Relaxed point defects in Al17P18H3 (R3m)

Each is one defect in a periodic cell, named by the atoms that it adds and removes. Nearby atoms may have rearranged, and its site needn't be the most stable one. Unless it was free, the lattice is the bulk crystal's, which may come from another functional.

One Al vacancy (Al33H6P36, charge +1), loosely relaxed in r2SCAN:
75
Lattice="-5.8186 -10.0782 0 -11.6373 0 0 0 -6.7188 -12.7474" pbc="T T T"
Al -9.758 -16.714 -12.712
Al -15.446 -13.408 -12.716
Al -7.599 -13.395 -12.671
P -15.116 -13.502 -10.35
P -7.608 -13.518 -10.357
P -5.757 -10.167 -10.379
P -9.662 -10.141 -10.423
P -13.631 -9.872 -10.396
P -7.773 -6.841 -10.406
P -11.62 -6.68 -10.38
P -4.067 -6.561 -10.279
Al -7.691 -11.326 -9.672
Al -5.612 -14.484 -9.639
Al -3.78 -11.255 -9.642
Al -9.729 -7.865 -9.587
Al -5.852 -7.95 -9.611
P -10.641 -14.674 -9.469
Al -2 -7.597 -9.538
Al -13.212 -14.832 -9.391
Al -11.667 -10.67 -9.446
P -4.1 -4.552 -7.361
P -15.375 -11.278 -7.263
P -7.97 -11.282 -7.294
P -11.687 -11.203 -7.186
P -13.62 -7.785 -7.166
P -9.744 -7.836 -7.192
P -5.892 -7.724 -7.238
P -11.66 -4.462 -7.233
P -7.831 -4.498 -7.104
H -4.868 -10.585 -6.802
Al -7.88 -13.52 -6.569
H -6.84 -10.75 -6.619
H -5.92 -8.984 -6.6
Al -9.77 -10.052 -6.362
Al -13.585 -10.031 -6.363
Al -11.662 -6.678 -6.383
Al -3.948 -6.717 -6.365
Al -7.833 -6.717 -6.32
Al -9.767 -3.38 -6.347
Al -5.91 -3.394 -6.334
P -5.859 -10.076 -4.114
P -2.029 -3.332 -4.131
P -13.622 -10.096 -4.004
P -9.739 -10.071 -3.997
P -11.658 -6.7 -3.982
P -7.749 -6.728 -3.963
P -3.933 -6.709 -4.002
P -9.724 -3.334 -3.988
P -5.848 -3.347 -3.969
Al -7.737 -11.143 -3.259
Al -13.615 -7.844 -3.303
Al -11.713 -4.418 -3.332
Al -11.667 -11.18 -3.193
Al -15.635 -11.147 -3.239
Al -5.823 -7.934 -3.197
Al -9.698 -7.825 -3.239
Al -7.793 -4.48 -3.196
Al -3.892 -4.471 -3.21
P -13.677 -7.952 -0.915
P -11.7 -4.229 -0.926
P -9.506 -7.825 -0.846
P -5.724 -7.802 -0.805
P -7.754 -4.462 -0.809
P -3.849 -4.456 -0.811
P -9.733 -1.112 -0.84
P -5.812 -1.108 -0.799
P -1.999 -0.994 -0.824
H -12.48 -7.386 -0.438
H -11.807 -5.533 -0.412
H -10.571 -7.058 -0.332
Al -9.684 -3.324 -0.059
Al -5.826 -10.035 -0.024
Al -5.808 -3.361 -0.025
Al -2.002 -3.199 -0.041
Al -7.791 -0.078 -0.037

One Al vacancy (Al33H6P36, charge +3), relaxed in r2SCAN:
75
Lattice="-5.8186 -10.0782 0 -11.6373 0 0 0 -6.7188 -12.7474" pbc="T T T"
P -15.594 -13.399 -10.41
P -9.703 -10.09 -10.437
P -5.861 -10.07 -10.351
P -13.66 -10.029 -10.412
P -11.628 -6.736 -10.397
P -7.758 -6.731 -10.43
P -7.854 -13.544 -10.333
P -3.844 -6.595 -10.328
P -9.752 -14.535 -9.59
Al -7.804 -11.231 -9.59
Al -3.924 -11.174 -9.567
Al -9.702 -7.844 -9.578
Al -5.817 -7.799 -9.59
Al -5.854 -14.613 -9.544
Al -1.921 -7.784 -9.546
Al -14.011 -14.777 -9.437
Al -11.679 -10.689 -9.433
P -3.83 -4.507 -7.319
P -15.371 -11.276 -7.213
P -7.912 -11.28 -7.233
P -11.634 -11.189 -7.183
P -13.548 -7.85 -7.178
P -9.692 -7.839 -7.195
P -5.818 -7.657 -7.235
P -11.608 -4.49 -7.176
P -7.76 -4.486 -7.182
H -6.797 -10.637 -6.668
H -5.8 -8.95 -6.671
H -4.831 -10.636 -6.595
Al -11.61 -13.454 -6.445
Al -11.626 -6.723 -6.366
Al -3.827 -6.726 -6.381
Al -1.907 -3.398 -6.385
Al -13.55 -10.064 -6.327
Al -9.723 -10.048 -6.339
Al -7.794 -6.714 -6.338
Al -9.692 -3.386 -6.328
P -5.847 -10.075 -4.144
P -5.83 -3.364 -4.051
P -13.603 -10.091 -3.976
P -9.714 -10.088 -3.986
P -11.659 -6.713 -3.983
P -7.767 -6.72 -3.986
P -3.923 -6.706 -4.018
P -9.704 -3.339 -3.978
P -1.985 -3.343 -4.021
Al -15.624 -11.138 -3.254
Al -7.702 -11.143 -3.254
Al -5.844 -7.93 -3.254
Al -13.613 -7.832 -3.285
Al -9.712 -7.839 -3.273
Al -11.665 -4.454 -3.291
Al -11.649 -11.2 -3.214
Al -7.768 -4.481 -3.217
Al -3.901 -4.475 -3.223
P -13.758 -7.897 -0.883
P -9.603 -7.89 -0.872
P -11.666 -4.27 -0.893
P -9.725 -1.083 -0.855
P -5.862 -7.828 -0.837
P -7.763 -4.466 -0.805
P -3.904 -4.456 -0.823
P -5.823 -1.112 -0.803
P -1.962 -1.076 -0.837
H -10.732 -7.23 -0.354
H -11.65 -5.569 -0.351
H -12.652 -7.227 -0.342
Al -13.611 -10.113 -0.075
Al -3.977 -6.689 -0.06
Al -9.68 -3.288 -0.084
Al -2.007 -3.283 -0.06
Al -9.704 -10.081 -0.02
Al -5.839 -10.061 -0.049
Al -7.759 -6.704 -0.026
Al -5.834 -3.347 -0.014

One Al vacancy (Al33H6P36, charge -1), loosely relaxed in r2SCAN:
75
Lattice="-5.8186 -10.0782 0 -11.6373 0 0 0 -6.7188 -12.7474" pbc="T T T"
Al -13.64 -16.773 -12.727
Al -4.422 -13.401 -12.713
Al -13.637 -10.225 -12.704
Al -3.689 -6.736 -12.696
P -11.656 -13.465 -10.514
P -15.635 -13.466 -10.37
P -7.792 -13.476 -10.408
P -9.74 -10.091 -10.365
P -5.864 -10.043 -10.363
P -11.669 -6.734 -10.363
P -7.815 -6.686 -10.36
P -13.594 -10.119 -10.337
P -3.864 -6.693 -10.346
Al -7.793 -11.283 -9.67
Al -5.84 -7.794 -9.667
Al -13.554 -14.481 -9.646
Al -9.738 -14.469 -9.599
Al -11.647 -11.319 -9.613
Al -3.934 -11.208 -9.642
Al -9.734 -7.858 -9.574
Al -1.949 -7.858 -9.556
Al -5.951 -14.558 -9.52
P -7.916 -11.307 -7.252
P -5.828 -7.629 -7.282
P -15.385 -11.282 -7.244
P -11.638 -11.183 -7.196
P -9.699 -7.84 -7.169
P -3.915 -4.476 -7.182
P -7.783 -4.418 -7.238
P -13.575 -7.837 -7.145
P -11.653 -4.525 -7.116
H -6.808 -10.668 -6.656
H -5.875 -8.925 -6.739
H -4.839 -10.616 -6.647
Al -11.655 -13.416 -6.387
Al -13.538 -10.072 -6.354
Al -9.731 -10.076 -6.364
Al -3.863 -6.676 -6.364
Al -7.802 -6.625 -6.434
Al -9.714 -3.405 -6.356
Al -1.979 -3.43 -6.361
Al -11.625 -6.755 -6.29
P -5.846 -10.151 -4.162
P -7.698 -6.624 -4.085
P -13.61 -10.09 -3.971
P -9.653 -10.1 -3.979
P -3.942 -6.739 -3.988
P -9.716 -3.351 -3.991
P -1.966 -3.419 -3.98
P -5.826 -3.308 -3.996
P -11.584 -6.799 -3.842
Al -5.89 -7.983 -3.331
Al -15.615 -11.169 -3.214
Al -7.681 -11.236 -3.226
Al -11.63 -11.149 -3.181
Al -9.486 -7.859 -3.239
Al -13.642 -7.848 -3.205
Al -11.633 -4.497 -3.224
Al -3.934 -4.491 -3.19
Al -7.753 -4.392 -3.128
P -8.588 -8.03 -0.917
P -6.311 -8.012 -0.94
P -14.102 -7.883 -0.845
P -4 -4.499 -0.796
P -11.611 -4.393 -0.84
P -7.726 -4.405 -0.803
P -1.939 -1.323 -0.821
P -9.715 -1.106 -0.817
P -5.763 -0.902 -0.792
H -11.464 -5.719 -0.371
H -13.156 -7.05 -0.191
H -8.934 -6.848 -0.219
Al -9.62 -3.332 -0.011
Al -5.887 -3.219 -0.04
Al -0.07 -0.123 -0.012

One Al vacancy (Al33H6P36, charge -3), loosely relaxed in r2SCAN:
75
Lattice="-5.8186 -10.0782 0 -11.6373 0 0 0 -6.7188 -12.7474" pbc="T T T"
P -15.533 -13.464 -10.37
P -7.762 -13.465 -10.444
P -11.635 -13.447 -10.441
P -13.55 -10.079 -10.363
P -9.689 -10.085 -10.374
P -5.821 -10.073 -10.358
P -11.625 -6.702 -10.365
P -7.761 -6.698 -10.361
P -3.856 -6.685 -10.394
Al -7.756 -11.301 -9.663
Al -3.866 -11.213 -9.659
Al -5.788 -7.81 -9.654
Al -13.512 -14.496 -9.593
Al -9.683 -14.468 -9.626
Al -5.901 -14.513 -9.572
Al -11.612 -11.285 -9.613
Al -9.7 -7.847 -9.583
Al -1.93 -7.816 -9.6
P -15.33 -11.288 -7.25
P -5.805 -7.629 -7.254
P -7.887 -11.274 -7.243
P -11.621 -11.193 -7.192
P -13.562 -7.822 -7.181
P -9.679 -7.835 -7.174
P -11.612 -4.478 -7.155
P -7.742 -4.475 -7.18
P -3.872 -4.468 -7.188
H -4.805 -10.637 -6.672
H -5.785 -8.923 -6.687
H -6.812 -10.633 -6.592
Al -13.505 -10.053 -6.352
Al -9.725 -10.072 -6.354
Al -11.618 -6.713 -6.353
Al -5.802 -3.358 -6.366
Al -1.943 -3.402 -6.364
Al -7.782 -6.676 -6.315
Al -3.834 -6.659 -6.344
Al -9.665 -3.409 -6.335
P -5.808 -10.078 -4.094
P -13.574 -10.082 -3.973
P -9.675 -10.103 -3.992
P -11.601 -6.741 -3.959
P -7.718 -6.715 -3.963
P -3.896 -6.726 -3.975
P -5.818 -3.356 -3.977
P -1.936 -3.355 -3.981
P -9.663 -3.34 -3.971
Al -11.617 -11.196 -3.162
Al -7.666 -11.159 -3.198
Al -15.586 -11.148 -3.184
Al -13.578 -7.822 -3.218
Al -11.61 -4.469 -3.243
Al -3.876 -4.479 -3.174
Al -9.622 -7.874 -3.132
Al -5.811 -7.944 -3.097
Al -7.74 -4.472 -3.072
H -11.137 -8.003 -0.956
P -11.585 -4.292 -0.859
P -13.811 -7.876 -0.828
P -9.735 -7.774 -0.813
P -6.029 -7.781 -0.779
P -7.723 -4.545 -0.753
P -3.881 -4.478 -0.783
P -9.69 -1.091 -0.792
P -5.768 -1.085 -0.773
P -1.902 -1.116 -0.802
H -11.474 -5.608 -0.353
H -12.761 -7.167 -0.21
Al -9.628 -9.982 -0.067
Al -5.8 -9.969 -0.05
Al -5.881 -3.356 -0.053
Al -4.118 -6.751 -0.026
Al -9.546 -3.329 -0.037
Al -1.953 -3.334 -0.001
Al -7.754 -0.023 -0.004

One Al vacancy (Al33H6P36, charge +2, atomic moments summing to 0.3 μB), loosely relaxed in r2SCAN:
75
Lattice="-5.8186 -10.0782 0 -11.6373 0 0 0 -6.7188 -12.7474" pbc="T T T"
Al -3.88 -6.723 -12.742
P -15.602 -13.393 -10.4
P -9.768 -10.115 -10.396
P -5.876 -10.052 -10.355
P -13.652 -10.04 -10.395
P -11.623 -6.734 -10.384
P -7.764 -6.657 -10.398
P -7.843 -13.524 -10.31
P -3.835 -6.633 -10.31
P -9.766 -14.528 -9.6
Al -7.829 -11.205 -9.609
Al -3.931 -11.163 -9.602
Al -11.736 -11.129 -9.557
Al -9.7 -7.851 -9.575
Al -5.838 -7.78 -9.605
Al -13.768 -14.56 -9.522
Al -5.839 -14.609 -9.543
Al -1.902 -7.821 -9.544
P -3.831 -4.496 -7.34
P -15.376 -11.268 -7.235
P -7.924 -11.274 -7.242
P -11.642 -11.198 -7.205
P -13.549 -7.846 -7.171
P -9.688 -7.835 -7.191
P -5.825 -7.644 -7.239
P -11.613 -4.487 -7.171
P -7.753 -4.458 -7.193
H -6.797 -10.636 -6.69
H -5.811 -8.937 -6.674
H -4.835 -10.628 -6.61
Al -11.616 -13.434 -6.431
Al -9.753 -10.053 -6.359
Al -11.622 -6.723 -6.364
Al -7.8 -6.679 -6.357
Al -3.829 -6.71 -6.392
Al -1.917 -3.394 -6.39
Al -13.538 -10.072 -6.346
Al -9.686 -3.379 -6.345
P -5.844 -10.075 -4.122
P -13.604 -10.096 -3.985
P -9.711 -10.091 -3.995
P -11.658 -6.71 -3.973
P -7.765 -6.715 -3.996
P -3.93 -6.704 -4.022
P -5.83 -3.363 -4.032
P -9.702 -3.334 -3.985
P -1.989 -3.335 -4.021
Al -13.621 -7.838 -3.29
Al -9.704 -7.844 -3.275
Al -11.666 -4.44 -3.289
Al -11.648 -11.197 -3.206
Al -15.617 -11.141 -3.234
Al -7.704 -11.14 -3.236
Al -5.848 -7.924 -3.24
Al -7.771 -4.48 -3.206
Al -3.903 -4.473 -3.213
P -13.77 -7.9 -0.893
P -9.601 -7.897 -0.874
P -11.671 -4.264 -0.896
P -5.863 -7.825 -0.821
P -7.774 -4.472 -0.794
P -3.908 -4.455 -0.82
P -9.713 -1.097 -0.831
P -5.823 -1.102 -0.794
P -1.958 -1.083 -0.819
H -12.65 -7.22 -0.369
H -10.727 -7.234 -0.359
H -11.66 -5.573 -0.382
Al -5.829 -10.065 -0.031
Al -7.766 -6.708 0
Al -3.975 -6.682 -0.036
Al -9.687 -3.305 -0.03
Al -5.842 -3.343 -0.012
Al -2.012 -3.293 -0.025
Al -7.787 -0.025 -0.034

One Al vacancy (Al33H6P36, charge -2, atomic moments summing to 0.5 μB), loosely relaxed in r2SCAN:
75
Lattice="-5.8186 -10.0782 0 -11.6373 0 0 0 -6.7188 -12.7474" pbc="T T T"
Al -1.985 -10.151 -12.735
Al -7.808 -6.741 -12.746
Al -3.803 -6.728 -12.724
P -11.645 -13.464 -10.479
P -15.585 -13.474 -10.365
P -7.793 -13.48 -10.431
P -13.585 -10.108 -10.356
P -9.725 -10.092 -10.381
P -5.865 -10.079 -10.369
P -11.67 -6.719 -10.365
P -7.804 -6.705 -10.364
P -3.884 -6.697 -10.351
Al -7.796 -11.308 -9.67
Al -3.914 -11.218 -9.657
Al -5.836 -7.825 -9.657
Al -13.539 -14.498 -9.624
Al -9.715 -14.473 -9.601
Al -5.941 -14.535 -9.559
Al -11.638 -11.304 -9.618
Al -9.74 -7.857 -9.585
Al -1.955 -7.847 -9.577
P -15.378 -11.284 -7.255
P -7.919 -11.287 -7.25
P -5.835 -7.636 -7.266
P -11.641 -11.194 -7.198
P -13.587 -7.835 -7.164
P -9.706 -7.837 -7.178
P -3.914 -4.481 -7.179
P -7.778 -4.441 -7.216
P -11.648 -4.501 -7.148
H -4.841 -10.62 -6.67
H -5.864 -8.922 -6.684
H -6.833 -10.65 -6.62
Al -11.654 -13.429 -6.373
Al -13.538 -10.07 -6.363
Al -9.745 -10.073 -6.359
Al -7.808 -6.643 -6.384
Al -9.71 -3.404 -6.352
Al -1.978 -3.416 -6.372
Al -11.64 -6.731 -6.337
Al -3.869 -6.676 -6.347
P -5.86 -10.101 -4.117
P -13.615 -10.094 -3.985
P -9.697 -10.098 -3.984
P -7.737 -6.659 -4.038
P -3.938 -6.743 -3.975
P -1.975 -3.382 -3.988
P -9.71 -3.335 -3.989
P -5.843 -3.337 -3.986
P -11.633 -6.754 -3.92
Al -11.651 -11.18 -3.173
Al -7.703 -11.194 -3.204
Al -15.629 -11.15 -3.201
Al -5.883 -7.95 -3.196
Al -13.625 -7.848 -3.222
Al -9.605 -7.847 -3.227
Al -11.643 -4.47 -3.245
Al -3.922 -4.491 -3.185
Al -7.774 -4.43 -3.108
P -8.963 -8.064 -0.969
P -11.605 -4.347 -0.859
P -13.857 -7.892 -0.84
P -6.086 -7.866 -0.838
P -7.757 -4.48 -0.791
P -3.947 -4.496 -0.794
P -1.946 -1.233 -0.802
P -9.742 -1.09 -0.805
P -5.8 -1.029 -0.784
H -11.474 -5.667 -0.371
H -12.767 -7.21 -0.252
H -9.273 -6.909 -0.231
Al -5.91 -3.322 -0.053
Al -5.88 -10.067 -0.034
Al -4.177 -6.732 0.001
Al -9.597 -3.322 -0.034

One P vacancy (Al34H6P35, charge +1), loosely relaxed in r2SCAN:
75
Lattice="-5.8186 -10.0782 0 -11.6373 0 0 0 -6.7188 -12.7474" pbc="T T T"
Al -9.588 -16.701 -12.696
Al -7.768 -13.573 -12.692
Al -3.958 -13.399 -12.72
Al -9.688 -10.042 -12.714
Al -2.012 -10.014 -12.721
Al -11.599 -6.739 -12.731
Al -7.774 -6.736 -12.713
P -11.652 -13.438 -10.51
P -15.538 -13.445 -10.353
P -13.587 -10.067 -10.355
P -5.849 -10.067 -10.352
P -7.812 -13.473 -10.347
P -9.749 -10.069 -10.336
P -11.648 -6.721 -10.335
P -7.796 -6.688 -10.335
P -3.881 -6.667 -10.35
Al -5.841 -14.554 -9.563
Al -13.514 -14.486 -9.598
Al -11.668 -11.296 -9.601
Al -7.798 -11.203 -9.648
Al -3.89 -11.195 -9.629
Al -5.837 -7.804 -9.648
Al -1.958 -7.83 -9.563
Al -9.823 -14.491 -9.547
Al -9.714 -7.833 -9.534
P -7.916 -11.282 -7.257
P -5.822 -7.647 -7.261
P -15.378 -11.265 -7.243
P -11.666 -11.192 -7.196
P -13.606 -7.824 -7.173
P -3.914 -4.455 -7.153
P -11.657 -4.443 -7.174
P -7.772 -4.438 -7.193
P -9.715 -7.818 -7.074
H -6.814 -10.628 -6.665
H -4.849 -10.61 -6.666
H -5.838 -8.929 -6.674
Al -13.546 -10.052 -6.36
Al -9.766 -10.112 -6.376
Al -11.712 -6.666 -6.392
Al -7.759 -6.629 -6.378
Al -9.701 -3.383 -6.36
Al -11.668 -13.414 -6.347
Al -3.868 -6.666 -6.345
Al -1.981 -3.392 -6.346
P -5.831 -10.085 -4.125
P -13.616 -10.085 -3.986
P -9.709 -10.14 -3.983
Al -9.724 -7.833 -4.029
P -11.725 -6.67 -3.982
P -7.725 -6.692 -3.989
P -3.941 -6.71 -3.969
P -9.718 -3.33 -3.988
P -1.988 -3.325 -3.972
P -5.865 -3.342 -3.949
Al -11.688 -11.177 -3.163
Al -15.611 -11.146 -3.21
Al -7.667 -11.141 -3.2
Al -5.831 -7.958 -3.21
Al -13.646 -7.854 -3.24
Al -7.809 -4.456 -3.167
Al -3.917 -4.465 -3.18
Al -11.663 -4.412 -3.237
P -13.741 -7.9 -0.855
P -11.668 -4.278 -0.853
P -5.839 -7.868 -0.81
P -7.822 -4.571 -0.775
P -3.911 -4.455 -0.794
P -9.669 -1.124 -0.81
P -1.926 -1.074 -0.801
P -5.767 -1.015 -0.772
H -9.081 -8.192 -0.282
H -12.587 -7.278 -0.323
H -11.625 -5.583 -0.312
Al -5.845 -3.344 0.001

One P vacancy (Al34H6P35, charge +3), loosely relaxed in r2SCAN:
75
Lattice="-5.8186 -10.0782 0 -11.6373 0 0 0 -6.7188 -12.7474" pbc="T T T"
P -11.645 -13.447 -10.494
P -15.467 -13.475 -10.384
P -7.817 -13.465 -10.385
P -13.531 -10.125 -10.383
P -9.748 -10.123 -10.384
P -7.763 -6.663 -10.383
P -3.894 -6.661 -10.383
P -5.821 -10.083 -10.342
Al -7.778 -11.214 -9.63
Al -3.86 -11.219 -9.627
Al -5.824 -7.817 -9.626
Al -13.467 -14.497 -9.524
Al -9.812 -14.492 -9.53
Al -11.637 -11.337 -9.53
Al -5.825 -14.043 -9.404
Al -9.253 -8.108 -9.405
Al -2.387 -8.1 -9.409
P -15.354 -11.286 -7.236
P -7.905 -11.284 -7.237
P -11.628 -11.209 -7.167
P -13.587 -7.847 -7.153
P -5.814 -7.654 -7.236
P -7.74 -4.468 -7.161
P -3.884 -4.465 -7.166
P -9.677 -7.847 -7.15
P -11.633 -4.462 -7.148
H -6.773 -10.629 -6.71
H -4.837 -10.619 -6.704
H -5.798 -8.954 -6.698
Al -11.636 -6.722 -6.407
Al -13.513 -10.091 -6.339
Al -9.75 -10.09 -6.335
Al -7.773 -6.661 -6.336
Al -3.857 -6.658 -6.341
Al -9.656 -3.402 -6.336
Al -5.813 -3.357 -6.338
Al -1.974 -3.4 -6.335
P -13.567 -10.092 -3.989
P -9.714 -10.091 -3.985
P -11.642 -6.728 -4.014
P -7.768 -6.709 -3.986
P -3.883 -6.709 -3.991
P -9.693 -3.378 -3.985
P -5.823 -3.366 -3.967
P -1.954 -3.374 -3.986
P -5.821 -10.083 -3.664
Al -13.587 -7.848 -3.258
Al -9.695 -7.848 -3.253
Al -11.642 -4.48 -3.252
Al -15.458 -11.241 -3.19
Al -11.639 -11.212 -3.184
Al -7.817 -11.235 -3.185
Al -5.823 -7.77 -3.191
Al -7.753 -4.479 -3.183
Al -3.888 -4.479 -3.185
Al -5.811 -10.074 -1.206
P -13.711 -7.918 -0.871
P -9.55 -7.915 -0.868
P -11.63 -4.315 -0.867
P -5.811 -7.765 -0.806
P -7.745 -4.471 -0.796
P -3.873 -4.472 -0.794
P -9.631 -1.151 -0.803
P -5.809 -1.12 -0.794
P -1.986 -1.147 -0.799
H -12.593 -7.272 -0.3
H -10.659 -7.265 -0.285
H -11.621 -5.599 -0.281
Al -7.72 -6.693 -0.02
Al -3.905 -6.692 -0.019
Al -5.811 -3.357 -0.008
Al -9.657 -3.341 -0.019
Al -1.967 -3.34 -0.017
Al -7.747 -0.038 -0.018
Al -3.876 -0.034 -0.017

One P vacancy (Al34H6P35, charge -1), loosely relaxed in r2SCAN:
75
Lattice="-5.8186 -10.0782 0 -11.6373 0 0 0 -6.7188 -12.7474" pbc="T T T"
H -8.824 -14.591 -12.658
Al -3.89 -13.376 -12.724
Al -9.691 -10.042 -12.728
Al -7.645 -13.483 -12.557
P -3.887 -6.56 -10.598
P -11.644 -13.416 -10.5
P -13.586 -10.01 -10.381
P -5.814 -9.99 -10.36
P -11.647 -6.684 -10.38
P -7.812 -6.67 -10.404
P -15.499 -13.42 -10.348
P -9.726 -10.063 -10.348
P -7.714 -13.375 -10.22
Al -5.789 -7.682 -9.729
Al -2.013 -7.734 -9.653
Al -13.493 -14.499 -9.591
Al -9.765 -14.472 -9.606
Al -11.671 -11.263 -9.619
Al -3.877 -11.161 -9.644
Al -7.741 -11.116 -9.581
Al -9.721 -7.817 -9.569
Al -5.788 -14.545 -9.519
P -15.393 -11.31 -7.251
P -5.842 -7.61 -7.306
P -7.913 -11.266 -7.208
P -11.706 -11.222 -7.221
P -9.728 -7.867 -7.176
P -13.615 -7.814 -7.22
P -7.772 -4.534 -7.169
P -3.897 -4.457 -7.194
P -11.638 -4.512 -7.129
H -5.738 -8.948 -6.893
H -4.871 -10.674 -6.664
H -6.886 -10.576 -6.516
Al -13.577 -10.053 -6.395
Al -9.812 -10.108 -6.396
Al -3.876 -6.665 -6.372
Al -5.857 -3.379 -6.378
Al -1.963 -3.409 -6.356
Al -11.655 -6.76 -6.325
Al -7.837 -6.749 -6.281
Al -9.685 -3.437 -6.337
P -9.75 -10.245 -4.064
P -5.842 -10.094 -4.121
P -13.64 -10.122 -4.024
P -3.957 -6.735 -3.999
P -9.726 -3.397 -3.961
P -5.902 -3.444 -3.985
P -1.969 -3.389 -3.982
P -7.893 -6.868 -3.875
P -11.634 -6.825 -3.911
Al -13.646 -7.873 -3.278
Al -11.708 -11.268 -3.217
Al -15.629 -11.185 -3.232
Al -7.705 -11.18 -3.244
Al -5.873 -7.946 -3.213
Al -7.821 -4.598 -3.165
Al -11.673 -4.541 -3.238
Al -3.921 -4.493 -3.201
Al -9.808 -8.164 -2.914
P -13.72 -7.908 -0.891
P -11.701 -4.24 -0.852
P -1.991 -0.962 -0.858
P -5.777 -7.809 -0.805
P -7.803 -4.551 -0.759
P -3.899 -4.427 -0.805
P -9.711 -1.123 -0.828
P -5.799 -1.047 -0.841
Al -9.668 -9.548 -0.436
H -12.504 -7.348 -0.43
H -11.744 -5.501 -0.204
Al -5.821 -10.05 -0.034
Al -5.85 -3.303 -0.025
Al -2.04 -3.175 -0.011
Al -7.777 -0.043 -0.037

One P vacancy (Al34H6P35, charge -3), loosely relaxed in r2SCAN:
75
Lattice="-5.8186 -10.0782 0 -11.6373 0 0 0 -6.7188 -12.7474" pbc="T T T"
Al -9.461 -16.525 -12.696
H -9.843 -13.123 -12.632
P -7.817 -13.561 -10.499
P -11.669 -13.495 -10.451
P -15.573 -13.494 -10.388
P -13.573 -10.129 -10.365
P -9.729 -10.121 -10.417
P -5.865 -10.135 -10.388
P -11.654 -6.76 -10.384
P -7.776 -6.741 -10.363
P -3.891 -6.794 -10.308
Al -7.812 -11.35 -9.729
Al -3.898 -11.24 -9.664
Al -9.756 -14.574 -9.622
Al -5.912 -14.579 -9.597
Al -13.545 -14.533 -9.602
Al -11.635 -11.332 -9.616
Al -9.717 -7.884 -9.594
Al -5.826 -7.897 -9.623
Al -1.952 -7.878 -9.563
P -15.34 -11.287 -7.26
P -7.926 -11.314 -7.3
P -11.593 -11.188 -7.194
P -13.55 -7.846 -7.158
P -9.679 -7.836 -7.189
P -5.819 -7.663 -7.242
P -11.641 -4.501 -7.18
P -3.891 -4.491 -7.191
P -7.763 -4.448 -7.202
H -6.772 -10.703 -6.779
H -4.797 -10.616 -6.67
H -5.861 -8.919 -6.59
Al -11.628 -13.426 -6.376
Al -13.494 -10.076 -6.354
Al -7.78 -6.651 -6.366
Al -3.842 -6.689 -6.358
Al -9.698 -3.407 -6.361
Al -1.964 -3.422 -6.371
Al -9.703 -10.051 -6.313
Al -11.61 -6.732 -6.316
P -5.819 -10.089 -4.106
P -13.566 -10.084 -3.977
P -7.699 -6.666 -4.041
P -3.894 -6.733 -3.982
P -9.683 -3.335 -4
P -5.808 -3.303 -3.987
P -1.949 -3.35 -3.994
P -9.651 -9.998 -3.94
P -11.555 -6.752 -3.919
Al -11.627 -4.477 -3.263
Al -7.691 -11.152 -3.197
Al -15.584 -11.146 -3.209
Al -5.85 -7.925 -3.197
Al -13.557 -7.818 -3.241
Al -7.73 -4.451 -3.155
Al -3.891 -4.477 -3.203
Al -11.575 -11.135 -3.15
Al -9.513 -7.754 -2.885
P -13.82 -7.894 -0.851
P -11.614 -4.319 -0.885
P -6.091 -7.838 -0.826
P -7.715 -4.503 -0.815
P -3.917 -4.492 -0.806
P -1.923 -1.19 -0.807
P -9.681 -1.092 -0.812
P -5.685 -0.961 -0.76
H -11.376 -5.63 -0.396
Al -8.602 -7.344 -0.277
H -12.752 -7.191 -0.245
Al -5.847 -10.066 -0.06
Al -9.599 -3.345 -0.073
Al -5.854 -3.282 -0.077
Al -4.149 -6.744 -0.033
Al -1.973 -3.387 -0.003
Al -7.734 -0.03 -0.009

One P vacancy (Al34H6P35, charge -5), loosely relaxed in r2SCAN:
75
Lattice="-5.8186 -10.0782 0 -11.6373 0 0 0 -6.7188 -12.7474" pbc="T T T"
Al -7.655 -13.459 -12.683
Al -3.963 -13.447 -12.688
Al -5.822 -10.083 -12.728
Al -9.663 -9.981 -12.684
Al -1.979 -9.995 -12.691
Al -7.804 -6.787 -12.686
Al -3.822 -6.799 -12.693
Al -11.637 -6.73 -12.047
P -11.626 -13.437 -10.445
P -15.56 -13.494 -10.334
P -7.691 -13.525 -10.333
P -5.837 -10.09 -10.329
P -13.571 -10.008 -10.336
P -9.74 -9.984 -10.334
P -3.807 -6.756 -10.338
P -7.82 -6.734 -10.334
Al -5.81 -15.217 -9.794
Al -10.266 -7.508 -9.79
Al -1.398 -7.531 -9.796
Al -13.525 -14.532 -9.652
Al -9.724 -14.548 -9.66
Al -11.64 -11.234 -9.661
Al -7.845 -11.249 -9.703
Al -3.83 -11.24 -9.682
Al -5.824 -7.776 -9.68
P -15.334 -11.294 -7.256
P -7.933 -11.297 -7.273
P -5.812 -7.63 -7.255
P -11.635 -11.182 -7.204
P -13.538 -7.814 -7.244
P -9.711 -7.813 -7.239
P -11.622 -4.495 -7.233
P -7.751 -4.473 -7.195
P -3.868 -4.481 -7.201
H -6.805 -10.646 -6.737
H -4.814 -10.642 -6.701
H -5.808 -8.924 -6.704
Al -11.628 -13.429 -6.416
Al -13.522 -10.009 -6.385
Al -9.746 -10.012 -6.396
Al -11.626 -6.709 -6.397
Al -7.829 -6.696 -6.385
Al -3.794 -6.703 -6.385
Al -9.712 -3.429 -6.382
Al -1.909 -3.431 -6.393
P -5.826 -10.09 -4.092
P -13.604 -10.105 -3.99
P -9.685 -10.113 -3.998
P -11.638 -6.723 -3.957
P -7.731 -6.735 -3.99
P -3.913 -6.738 -3.99
P -5.824 -3.367 -3.994
P -9.692 -3.336 -3.988
P -1.961 -3.339 -3.995
Al -9.673 -7.864 -3.255
Al -11.643 -4.451 -3.254
Al -11.643 -11.197 -3.182
Al -13.599 -7.855 -3.25
Al -7.766 -4.49 -3.175
Al -3.879 -4.494 -3.182
Al -15.603 -11.152 -3.131
Al -7.68 -11.157 -3.137
Al -5.819 -7.947 -3.131
P -13.74 -7.933 -0.86
P -9.506 -7.949 -0.868
P -11.635 -4.262 -0.867
P -5.802 -7.912 -0.764
P -7.767 -4.486 -0.78
P -3.872 -4.483 -0.79
P -9.749 -1.07 -0.764
P -5.817 -1.115 -0.789
P -1.882 -1.091 -0.771
H -12.618 -7.283 -0.307
H -10.619 -7.284 -0.318
H -11.614 -5.556 -0.315
